Relaxed structures from a DFT study of interstitial H near the interface of amorphous Al2O3 on amorphous InGa3Zn2O8

They can include metastable forms and reference structures, such as a clean host or a free molecule. Learned potentials proposed many of the starting structures, and made any amorphous part.

A periodic cell (Al52Ga30HIn10O158Zn20, charge +1), relaxed in HSE06:
271
Lattice="11 0 0 0 11 0 0 0 25.3497" pbc="T T T"
O 7.873 9.368 0.203
Ga 8.341 3.961 0.273
O 0.285 9.916 0.278
In 2.531 3.906 0.417
Zn 7.516 0.301 0.645
O 5.587 7.197 0.603
Zn 3.598 0.69 0.694
Ga 5.541 5.255 0.941
Ga 9.59 9.097 0.926
Ga 3.465 7.355 0.962
O 3.689 5.482 1.098
O 8.964 5.525 1.097
O 5.828 3.209 1.193
In 0.005 6.213 1.242
O 1.538 7.737 1.154
O 9 2.887 1.616
O 2.996 2.315 1.678
Zn 10.945 2.897 1.684
O 3.293 10.115 1.738
O 0.35 1.012 1.753
Zn 1.447 9.696 1.895
O 8.995 10.548 2.13
O 6.3 0.363 2.175
O 0.779 4.498 2.325
O 9.893 7.804 2.319
Ga 6.066 2.104 2.61
O 3.964 7.82 2.734
O 6.001 5.546 2.761
Zn 8.314 6.406 2.759
O 7.263 8.014 3.047
Ga 10.291 0.39 3.146
Zn 8.716 3.639 3.334
Ga 5.637 7.315 3.345
Ga 3.87 9.883 3.449
Ga 2.85 2.027 3.463
In 7.309 10.019 3.452
O 0.385 9.848 3.595
O 4.675 2.55 3.851
Zn 4.809 4.589 3.904
O 0.966 6.743 3.858
O 7.29 2.427 3.95
Ga 10.722 8.087 3.962
O 2.887 0.36 4.133
Ga 1.288 4.834 4.068
O 10.004 1.855 4.286
O 8.692 5.244 4.302
Zn 2.821 7.144 4.265
O 5.445 9.737 4.368
O 1.778 2.97 4.569
O 3.126 5.226 4.646
O 8.647 10.667 4.946
O 2.984 8.915 5.002
Zn 1.624 10.331 5.119
Ga 8.312 1.504 5.234
O 5.176 7.214 5.155
Ga 5.495 2.449 5.561
O 5.918 4.257 5.612
O 10.06 8.023 5.642
O 0.538 4.715 5.804
Zn 10.69 2.943 5.886
Ga 4.639 8.845 5.961
O 6.651 1.146 6.128
In 7.809 4.99 6.216
Zn 4.812 5.856 6.42
O 8.756 2.854 6.51
In 2.45 3.867 6.508
Zn 10.77 6.337 6.609
O 4.052 2.437 6.726
In 9.117 9.56 6.71
O 0.621 10.294 6.715
O 4.561 10.431 6.981
O 7.105 9.157 7.24
Ga 6.328 10.807 7.404
O 0.961 2.507 7.461
O 9.203 5.716 7.471
O 1.332 7.054 7.537
Zn 1.498 0.64 7.747
O 3.629 5.079 7.728
O 6.321 5.993 7.653
O 4.245 8.034 7.761
Ga 0.869 8.755 7.806
O 8.84 0.252 8.097
Ga 4.434 1.91 8.437
In 8.045 2.221 8.504
O 10.117 8.85 8.481
Ga 3.878 9.766 8.648
O 6.121 1.167 8.708
Zn 2.918 6.698 8.706
In 6.186 7.801 8.786
O 3.142 0.714 8.862
Ga 5.463 4.819 8.96
O 2.073 9.456 8.953
O 7.139 3.993 9.091
Ga 0.379 2.756 9.24
Zn 8.807 5.141 9.249
O 9.658 3.224 9.552
O 4.485 3.284 9.648
O 5.496 9.693 9.618
O 0.257 0.872 9.686
Ga 9.588 10.948 9.801
O 1.613 3.953 9.898
Ga 9.5 7.893 9.921
O 4.863 6.289 9.952
O 7.797 7.232 9.974
Zn 1.907 0.007 10.329
O 10.146 6.253 10.359
Zn 6.293 0.257 10.566
O 8.226 1.027 10.583
Ga 3.1 3.336 10.85
O 2.296 6.873 10.78
O 9.753 9.464 10.988
In 0.777 5.421 11.246
O 2.97 9.817 11.362
O 2.456 1.73 11.517
In 9.148 2.622 11.691
Ga 4.278 6.399 11.737
Zn 7.724 6.253 11.752
Ga 2.223 8.322 12.005
O 5.376 0.984 12.117
O 10.919 3.636 12.088
O 3.59 4.631 12.075
O 8.081 4.394 12.197
O 5.974 6.873 12.409
Zn 3.663 0.212 12.484
O 10.334 1.09 12.788
Ga 1.114 1.508 12.826
Ga 9.819 9.052 12.826
O 8.414 7.842 12.958
O 0.6 8.307 12.995
O 3.482 7.501 13.106
O 0.759 5.651 13.359
Ga 6.653 8.189 13.522
O 2.002 0.06 13.572
Ga 6.241 1.651 13.572
O 8.066 2 13.721
Al 0.139 4.084 13.846
Zn 4.2 4.15 13.797
O 6.006 3.479 13.899
Al 7.791 4.026 13.9
O 6.33 9.956 13.888
O 1.357 2.812 14.03
Al 0.752 7.084 14.316
O 9.701 10.013 14.385
Ga 9.544 0.951 14.547
O 9.52 4.031 14.609
O 7.468 5.581 14.828
Al 3.792 7.588 14.976
O 3.623 9.491 14.975
O 5.247 1.182 15.12
O 4.203 5.732 15.082
Al 5.18 10.374 15.122
O 5.78 7.618 15.164
Al 2.13 10.494 15.227
O 10.334 7.28 15.312
O 2.116 6.906 15.376
O 3.297 3.457 15.523
H 7.719 10.675 15.641
Al 5.871 5.779 15.697
Al 8.778 6.478 15.731
Al 1.508 2.553 15.806
Al 2.546 5.156 15.849
O 10.595 1.925 15.868
O 0.835 4.322 15.877
Al 9.982 9.011 15.898
O 0.734 9.641 16.006
O 8.361 0.257 16.06
O 2.335 1.013 16.065
O 8.316 8.221 16.106
Al 4.777 2.674 16.164
Al 9.855 3.559 16.377
O 5.826 4.104 16.547
Al 6.668 8.241 16.747
O 5.674 9.76 16.684
O 8.145 2.824 16.946
O 9.021 5.167 16.944
O 4.019 7.671 17.093
O 6.732 6.384 17.208
Al 7.371 4.372 17.377
O 2.905 10.213 17.539
Al 8.027 1.186 17.555
O 2.628 5.265 17.605
O 4.399 1.934 17.688
Al 4.309 9.274 17.7
O 1.62 2.591 17.783
Al 1.169 9.63 17.753
Al 2.748 1.055 17.909
Al 2.832 6.912 18.148
O 10.277 9.146 18.119
O 10.408 3.497 18.193
Al 1.243 4.342 18.335
O 1.462 7.99 18.293
O 6.633 0.571 18.412
O 9.471 0.88 18.521
Al 0.025 1.833 18.537
O 6.898 8.514 18.511
O 0.977 0.225 18.574
O 0.205 5.769 18.571
Al 9.555 5.08 18.934
Al 7.32 6.8 18.945
Al 10.809 7.463 18.981
O 7.59 4.751 19.095
O 9.063 6.87 19.088
Al 5.234 1.519 19.227
Al 9.61 10.313 19.352
O 4.69 9.338 19.453
Al 6.513 9.979 19.569
O 3.445 0.918 19.663
O 3.539 6.781 19.757
O 1.942 4.279 20.076
O 6.044 6.397 20.118
O 0.58 1.918 20.245
O 6.09 2.816 20.195
O 8.137 10.204 20.255
Al 1.118 0.178 20.468
Al 6.239 4.628 20.535
O 5.684 0.365 20.628
Al 4.966 7.775 20.574
O 2.211 9.756 20.595
O 9.895 4.734 20.66
O 0.255 7.492 20.704
Al 3.882 10.497 20.718
Al 3.035 5.485 20.827
O 10.59 10.326 20.777
Al 1.402 3.045 21.246
O 6.349 8.793 21.229
O 4.455 4.557 21.361
Al 0.153 5.826 21.547
Al 1.804 8.18 21.526
Al 6.697 1.684 21.568
O 3.727 8.27 21.823
O 1.917 6.286 21.93
Al 7.718 9.656 21.893
O 8.372 2.379 21.961
O 7.287 4.875 22.026
Al 8.966 4.233 22.093
O 1.103 0.443 22.269
O 2.77 2.469 22.263
O 0.508 4.002 22.393
O 3.97 10.953 22.518
Al 10.724 10.231 22.594
Al 4.236 3.372 22.659
O 9.183 9.093 22.723
O 7.092 0.138 22.751
O 9.874 5.987 22.809
O 5.712 2.432 22.863
O 0.906 8.863 23.03
Al 2.554 0.855 23.064
O 5.109 6.441 23.257
Al 6.659 5.783 23.412
Al 4.292 7.933 23.444
Al 9.351 7.488 23.532
Al 5.453 10.848 23.514
Al 8.788 1.768 23.579
O 10.078 0.574 23.902
O 9.343 3.622 23.931
O 7.657 7.151 23.954
O 5.521 9.145 24.015
Al 0.115 3.997 24.072
O 4.124 3.493 24.42
O 2.98 8.05 24.602
O 2.162 0.576 24.714
Al 5.771 2.587 24.771
O 6.713 4.634 24.815
Al 1.139 8.421 24.773
O 5.198 0.853 24.935
O 7.59 1.949 24.875
O 0.98 5.188 25.001
O 10.355 7.728 24.972
Al 6.669 8.213 25.012
O 0.601 2.634 25.086
Al 0.465 0.776 25.254

A periodic cell (Al52Ga30HIn10O158Zn20, charge +1), relaxed in HSE06:
271
Lattice="11 0 0 0 11 0 0 0 25.3497" pbc="T T T"
O 7.856 9.348 0.207
Ga 8.325 3.942 0.272
O 0.277 9.896 0.282
In 2.528 3.878 0.394
Zn 7.497 0.281 0.638
O 5.571 7.167 0.612
Zn 3.592 0.668 0.692
Ga 5.53 5.231 0.941
Ga 9.575 9.083 0.931
Ga 3.433 7.318 0.996
O 3.674 5.447 1.115
O 8.939 5.506 1.104
O 5.812 3.191 1.181
O 1.511 7.712 1.19
In 10.98 6.189 1.254
O 8.995 2.866 1.605
O 0.348 0.995 1.748
O 2.984 2.299 1.674
Zn 10.943 2.88 1.68
O 3.28 10.102 1.747
Zn 1.435 9.681 1.903
O 8.979 10.538 2.125
O 6.28 0.355 2.169
O 0.738 4.489 2.348
O 9.869 7.791 2.328
Ga 6.05 2.097 2.604
O 5.987 5.531 2.765
Zn 8.292 6.405 2.755
O 3.943 7.801 2.75
O 7.236 8.009 3.044
Ga 10.277 0.38 3.136
Zn 8.711 3.643 3.313
Ga 5.618 7.298 3.349
In 7.288 10.013 3.447
Ga 2.833 2.026 3.46
Ga 3.856 9.884 3.459
O 0.368 9.841 3.596
O 4.661 2.549 3.848
O 7.28 2.436 3.934
Zn 4.779 4.585 3.896
O 0.946 6.738 3.89
Ga 10.702 8.083 3.965
O 2.874 0.362 4.136
Ga 1.268 4.83 4.082
O 9.998 1.849 4.272
O 8.69 5.242 4.289
Zn 2.799 7.144 4.29
O 5.43 9.745 4.378
O 1.765 2.967 4.573
O 3.11 5.223 4.659
O 8.628 10.673 4.932
O 2.968 8.92 5.009
Zn 1.605 10.338 5.115
Ga 8.302 1.512 5.213
O 5.162 7.219 5.164
Ga 5.484 2.46 5.556
O 5.91 4.266 5.606
O 10.026 8.026 5.638
O 0.526 4.707 5.82
Zn 10.697 2.92 5.871
Ga 4.62 8.85 5.967
O 6.643 1.159 6.118
In 7.806 4.991 6.196
Zn 4.807 5.851 6.416
O 8.75 2.863 6.486
In 2.438 3.867 6.52
Zn 10.753 6.345 6.593
O 4.052 2.452 6.733
In 9.108 9.577 6.697
O 0.6 10.305 6.705
O 4.54 10.441 6.983
O 7.092 9.177 7.232
O 0.959 2.486 7.448
Ga 6.307 10.82 7.384
O 9.182 5.735 7.458
O 1.315 7.08 7.504
O 3.62 5.093 7.732
O 6.312 6.004 7.657
Zn 1.506 0.62 7.766
O 4.226 8.049 7.774
Ga 0.859 8.775 7.801
O 8.857 0.269 8.072
Ga 4.444 1.929 8.443
In 8.04 2.221 8.469
O 10.11 8.887 8.483
O 6.124 1.171 8.698
Zn 2.889 6.713 8.683
Ga 3.867 9.786 8.659
In 6.178 7.823 8.774
O 3.151 0.742 8.883
O 2.052 9.515 8.94
Ga 5.464 4.832 8.956
O 7.134 3.99 9.083
Ga 0.376 2.749 9.222
Zn 8.794 5.13 9.226
O 9.65 3.219 9.511
O 5.481 9.703 9.627
O 0.264 0.88 9.697
O 4.496 3.302 9.654
O 1.626 3.958 9.835
Ga 9.603 10.941 9.772
Ga 9.495 7.917 9.911
O 4.88 6.3 9.966
O 7.781 7.308 9.974
O 10.098 6.253 10.33
Zn 1.936 0.061 10.368
Zn 6.297 0.25 10.565
O 8.226 1.009 10.559
O 2.186 6.919 10.661
Ga 3.092 3.352 10.832
O 9.78 9.478 10.986
In 0.767 5.434 11.147
O 2.983 9.827 11.369
O 2.457 1.766 11.547
In 9.134 2.61 11.64
Zn 7.8 6.31 11.73
Ga 4.396 6.375 11.752
Ga 2.21 8.305 11.919
O 10.969 3.571 11.96
O 5.342 1.037 12.081
O 3.557 4.666 12.053
O 8.204 4.467 12.152
O 6.044 6.882 12.438
Zn 3.701 0.166 12.552
O 10.323 1.128 12.817
Ga 1.111 1.551 12.842
Ga 9.843 9.078 12.824
O 3.493 7.481 13.009
O 8.482 7.831 12.97
O 0.629 8.324 12.988
O 0.672 5.648 13.27
Ga 6.196 1.899 13.417
Ga 6.722 8.21 13.547
O 1.999 0.082 13.56
O 8.045 2.129 13.613
O 6.007 3.695 13.706
Al 0.073 4.067 13.665
Al 7.841 4.11 13.843
Zn 4.132 4.165 13.79
O 6.532 10.002 13.766
O 1.3 2.873 14.074
Al 0.721 7.055 14.265
O 9.723 10.037 14.39
Ga 9.471 0.969 14.538
O 9.573 4.08 14.582
O 7.505 5.613 14.828
Al 3.744 7.508 14.839
O 4.22 5.724 15.048
O 5.536 1.364 15.128
O 5.793 7.644 15.148
O 3.403 9.306 15.133
Al 2.035 10.481 15.191
O 2.095 6.799 15.287
O 10.333 7.303 15.289
Al 6.498 10.839 15.262
O 3.314 3.44 15.523
Al 5.886 5.801 15.658
Al 8.788 6.519 15.744
Al 1.474 2.527 15.848
O 8.094 0.371 15.864
O 10.55 1.921 15.875
Al 2.567 5.136 15.9
Al 9.974 9.013 15.876
O 2.308 0.977 16.064
O 0.867 4.289 16.123
O 8.305 8.248 16.133
O 0.681 9.667 16.062
Al 4.812 2.698 16.199
Al 9.927 3.633 16.367
O 5.848 4.126 16.512
O 5.791 9.88 16.586
Al 6.634 8.222 16.792
Al 4.103 9.36 16.775
O 8.209 2.936 16.855
O 9.072 5.226 16.944
O 4.119 7.656 17.057
O 6.752 6.374 17.195
Al 7.399 4.44 17.338
Al 8.182 1.292 17.364
H 6.214 0.13 17.589
O 2.697 5.314 17.638
O 2.923 10.205 17.641
O 4.366 1.917 17.689
O 1.617 2.545 17.817
Al 1.165 9.617 17.806
Al 2.725 1.024 17.935
O 6.644 0.804 18.157
O 10.387 3.482 18.217
Al 2.935 6.981 18.176
O 10.287 9.125 18.191
Al 1.246 4.357 18.253
O 1.482 7.961 18.27
O 9.457 0.846 18.475
O 6.889 8.493 18.534
O 0.966 0.215 18.609
Al 0.019 1.832 18.567
O 0.204 5.758 18.593
Al 9.561 5.071 18.946
Al 7.317 6.774 18.968
Al 10.818 7.45 18.994
O 7.584 4.752 19.076
O 9.059 6.858 19.117
Al 5.168 1.556 19.264
Al 9.55 10.287 19.365
O 4.678 9.241 19.642
O 3.441 0.913 19.698
O 3.516 6.749 19.809
Al 6.407 9.706 19.793
O 1.924 4.233 20.049
O 6.023 6.381 20.128
O 6.073 2.822 20.189
O 0.526 1.889 20.282
O 8.075 10.136 20.255
Al 1.051 0.15 20.495
O 5.799 0.366 20.501
Al 6.219 4.623 20.538
Al 4.889 7.717 20.644
O 2.124 9.709 20.599
O 9.871 4.718 20.671
O 0.236 7.475 20.725
Al 3.791 10.408 20.661
Al 2.991 5.431 20.821
O 10.504 10.348 20.816
Al 1.383 3.027 21.236
O 4.434 4.535 21.36
O 6.388 8.682 21.363
Al 6.707 1.654 21.545
Al 0.125 5.799 21.549
Al 1.777 8.131 21.558
O 1.879 6.224 21.938
O 3.651 8.212 21.9
Al 7.75 9.627 21.943
O 8.368 2.353 21.962
O 7.274 4.853 22.028
Al 8.953 4.207 22.1
O 1.098 0.397 22.288
O 2.753 2.444 22.257
O 0.481 3.965 22.393
O 3.986 10.93 22.449
Al 4.226 3.341 22.645
Al 10.717 10.204 22.626
O 7.074 0.106 22.745
O 5.703 2.399 22.84
O 9.861 5.954 22.831
O 9.197 9.066 22.772
Al 2.567 0.821 23.043
O 0.889 8.825 23.057
O 5.098 6.414 23.27
Al 6.651 5.765 23.414
Al 4.265 7.894 23.493
Al 5.434 10.812 23.497
Al 8.787 1.755 23.587
Al 9.343 7.451 23.559
O 10.071 0.558 23.916
O 9.332 3.595 23.94
O 7.646 7.129 23.972
O 5.484 9.124 24.049
Al 0.106 3.979 24.072
O 4.121 3.471 24.405
O 2.955 8.011 24.646
O 2.169 0.55 24.7
Al 5.761 2.561 24.753
O 6.704 4.61 24.811
Al 1.122 8.39 24.797
O 5.175 0.831 24.91
O 7.573 1.923 24.868
O 0.965 5.167 25.012
O 10.341 7.698 24.999
Al 6.65 8.19 25.024
O 0.607 2.615 25.084
Al 0.471 0.758 25.249

A periodic cell (Al52Ga30HIn10O158Zn20, net moment 1 μB), relaxed in HSE06:
271
Lattice="11 0 0 0 11 0 0 0 25.3497" pbc="T T T"
Ga 8.375 3.935 0.221
O 7.87 9.363 0.224
O 0.283 9.906 0.279
In 2.534 3.9 0.401
Zn 7.539 0.304 0.697
Zn 3.598 0.687 0.678
O 5.618 7.192 0.706
Ga 5.546 5.239 0.943
Ga 9.588 9.086 0.921
Ga 3.448 7.336 0.978
O 3.69 5.468 1.117
O 8.955 5.489 1.14
O 5.798 3.187 1.197
In 10.983 6.194 1.233
O 1.521 7.72 1.174
O 8.986 2.858 1.598
O 0.348 1 1.738
O 2.979 2.311 1.671
Zn 10.934 2.886 1.66
O 3.288 10.124 1.743
Zn 1.446 9.695 1.886
O 8.984 10.543 2.139
O 6.285 0.354 2.191
O 0.746 4.488 2.338
O 9.879 7.799 2.32
Ga 6.051 2.098 2.613
O 3.937 7.82 2.746
O 5.993 5.515 2.778
Zn 8.309 6.414 2.764
Ga 10.292 0.388 3.13
O 7.253 8.002 3.096
Zn 8.685 3.671 3.278
Ga 5.618 7.292 3.31
Ga 2.831 2.027 3.453
Ga 3.857 9.886 3.453
In 7.292 10.008 3.467
O 0.379 9.845 3.585
O 7.283 2.444 3.94
O 4.659 2.546 3.854
Zn 4.779 4.581 3.901
O 0.956 6.739 3.882
Ga 10.716 8.087 3.952
O 2.876 0.366 4.134
Ga 1.265 4.83 4.072
O 10.006 1.835 4.282
O 8.693 5.239 4.301
Zn 2.809 7.143 4.289
O 5.426 9.757 4.383
O 1.763 2.964 4.569
O 3.107 5.216 4.66
O 8.622 10.673 4.95
O 2.962 8.924 5.007
O 5.138 7.217 5.137
Zn 1.605 10.345 5.108
Ga 8.307 1.515 5.211
Ga 5.483 2.457 5.558
O 5.906 4.262 5.615
O 10.027 8.022 5.619
O 0.524 4.705 5.811
Zn 10.7 2.917 5.859
Ga 4.617 8.847 5.955
O 6.644 1.161 6.119
In 7.805 4.981 6.202
Zn 4.803 5.863 6.409
O 8.755 2.854 6.497
In 2.441 3.869 6.507
Zn 10.748 6.344 6.579
O 4.047 2.447 6.729
In 9.11 9.567 6.697
O 0.592 10.3 6.693
O 4.539 10.436 6.977
O 7.091 9.174 7.225
O 0.962 2.484 7.441
Ga 6.305 10.816 7.377
O 9.187 5.724 7.459
O 1.339 7.066 7.457
O 6.307 6.009 7.648
O 3.625 5.088 7.73
Zn 1.494 0.61 7.762
O 4.223 8.041 7.765
Ga 0.868 8.755 7.769
O 8.861 0.255 8.09
Ga 4.438 1.922 8.438
O 10.119 8.815 8.43
In 8.04 2.216 8.478
Ga 3.863 9.777 8.648
O 6.12 1.166 8.694
Zn 2.872 6.697 8.694
In 6.171 7.822 8.768
O 3.148 0.731 8.867
Ga 5.447 4.831 8.94
O 2.045 9.509 8.916
O 7.124 3.99 9.053
Ga 0.378 2.75 9.21
Zn 8.78 5.131 9.228
O 9.657 3.224 9.523
O 4.487 3.296 9.646
O 5.479 9.702 9.615
O 0.266 0.882 9.688
Ga 9.593 10.973 9.797
O 1.609 3.954 9.854
Ga 9.496 7.902 9.88
O 4.864 6.293 9.962
O 7.779 7.304 9.951
Zn 1.941 0.05 10.354
O 10.069 6.241 10.356
Zn 6.289 0.25 10.557
O 8.216 1.037 10.565
O 2.123 6.905 10.632
Ga 3.085 3.347 10.83
O 9.783 9.476 10.941
In 0.731 5.41 11.197
O 2.986 9.803 11.343
O 2.461 1.742 11.514
In 9.166 2.637 11.657
Zn 7.821 6.318 11.725
Ga 4.43 6.36 11.762
Ga 2.204 8.28 11.89
O 3.575 4.654 12.045
O 5.334 0.999 12.083
O 10.972 3.593 12.061
O 8.168 4.456 12.131
O 6.066 6.912 12.412
Zn 3.691 0.129 12.554
O 10.323 1.102 12.76
Ga 1.107 1.525 12.801
Ga 9.851 9.088 12.78
O 8.489 7.845 12.936
O 3.491 7.464 12.983
O 0.626 8.328 12.964
O 0.698 5.657 13.3
Ga 6.202 1.845 13.422
O 1.984 0.049 13.541
O 8.05 2.099 13.615
Ga 6.74 8.227 13.558
O 6 3.648 13.69
Al 0.154 4.078 13.83
Zn 4.123 4.124 13.783
Al 7.823 4.094 13.824
O 6.551 10.019 13.814
O 1.373 2.803 14.031
Al 0.731 7.081 14.267
O 9.691 10.066 14.324
Ga 9.478 0.986 14.503
O 9.534 4.058 14.582
O 7.485 5.596 14.795
Al 3.756 7.5 14.823
O 4.202 5.697 15.022
O 5.516 1.358 15.13
O 5.761 7.601 15.099
O 3.39 9.295 15.117
Al 2.02 10.463 15.184
O 2.105 6.824 15.285
O 10.329 7.311 15.266
Al 6.436 10.829 15.336
O 3.311 3.43 15.523
Al 5.873 5.783 15.639
Al 8.797 6.479 15.69
O 10.546 1.924 15.832
Al 1.504 2.523 15.813
Al 9.927 9.037 15.821
O 8.043 0.431 15.915
O 0.838 4.301 15.867
Al 2.54 5.139 15.861
O 8.256 8.176 16.03
O 0.666 9.646 16.049
O 2.306 0.96 16.06
Al 4.811 2.7 16.189
Al 9.866 3.589 16.371
O 5.85 4.122 16.494
O 5.755 9.79 16.547
H 8.959 10.402 16.523
Al 6.609 8.191 16.745
Al 4.087 9.339 16.767
O 9.054 5.204 16.921
O 8.162 2.898 16.956
O 4.122 7.628 17.032
O 6.726 6.359 17.193
Al 7.382 4.451 17.359
Al 8.043 1.262 17.525
O 2.651 5.296 17.606
O 2.916 10.19 17.64
O 4.38 1.935 17.676
O 1.623 2.585 17.771
Al 1.152 9.607 17.806
Al 2.743 1.018 17.924
O 10.409 3.488 18.191
Al 2.949 6.962 18.158
O 1.504 7.939 18.242
O 6.623 0.627 18.341
O 10.36 9.115 18.314
Al 1.286 4.346 18.362
O 9.451 0.857 18.514
O 6.942 8.535 18.465
O 0.987 0.241 18.595
Al 0.022 1.831 18.557
O 0.221 5.735 18.632
Al 7.351 6.838 18.941
Al 9.562 5.068 18.972
Al 10.854 7.449 19.006
O 7.608 4.778 19.087
O 9.091 6.859 19.104
Al 5.213 1.551 19.226
Al 6.472 10.06 19.396
Al 9.565 10.286 19.392
O 4.809 9.358 19.637
O 3.48 0.926 19.678
O 3.574 6.789 19.78
O 6.053 2.909 20.137
O 1.999 4.253 20.08
O 6.068 6.443 20.103
O 8.055 10.097 20.231
O 0.582 1.927 20.262
Al 1.084 0.176 20.495
Al 6.245 4.7 20.526
O 5.805 0.464 20.628
Al 5.006 7.836 20.627
O 2.176 9.747 20.601
O 9.882 4.696 20.696
O 0.281 7.491 20.724
Al 3.86 10.456 20.681
Al 3.049 5.502 20.836
O 10.518 10.405 20.83
Al 1.424 3.045 21.259
O 4.475 4.604 21.399
Al 6.667 1.813 21.483
Al 1.817 8.157 21.549
Al 0.151 5.819 21.558
O 6.345 8.612 21.588
O 1.913 6.257 21.942
O 3.689 8.22 21.874
Al 7.71 9.582 21.892
O 8.341 2.351 21.973
O 7.278 4.881 22.036
Al 8.956 4.211 22.149
O 1.119 0.427 22.29
O 2.796 2.456 22.263
O 0.535 4.001 22.405
O 4.011 10.932 22.485
Al 10.726 10.204 22.615
Al 4.24 3.392 22.665
O 9.194 9.065 22.725
O 7.205 0.11 22.848
O 5.72 2.448 22.85
O 9.884 6.027 22.791
O 0.914 8.849 23.048
Al 2.59 0.833 23.053
Al 6.66 5.779 23.439
O 5.094 6.414 23.421
Al 8.536 1.376 23.465
Al 9.34 7.48 23.545
Al 4.301 7.932 23.474
Al 5.476 10.818 23.514
O 10.037 0.493 23.885
O 9.331 3.756 23.939
O 7.667 7.12 24.027
Al 0.094 3.981 24.069
O 5.476 9.157 24.133
O 4.125 3.49 24.422
O 2.974 8.036 24.632
O 2.163 0.565 24.704
Al 5.775 2.59 24.77
O 6.705 4.597 24.827
Al 1.139 8.403 24.783
O 5.18 0.864 24.902
O 7.588 1.911 24.869
O 0.977 5.16 25.013
O 10.351 7.715 24.988
O 0.576 2.608 25.071
Al 6.659 8.196 25.051
Al 0.453 0.765 25.226
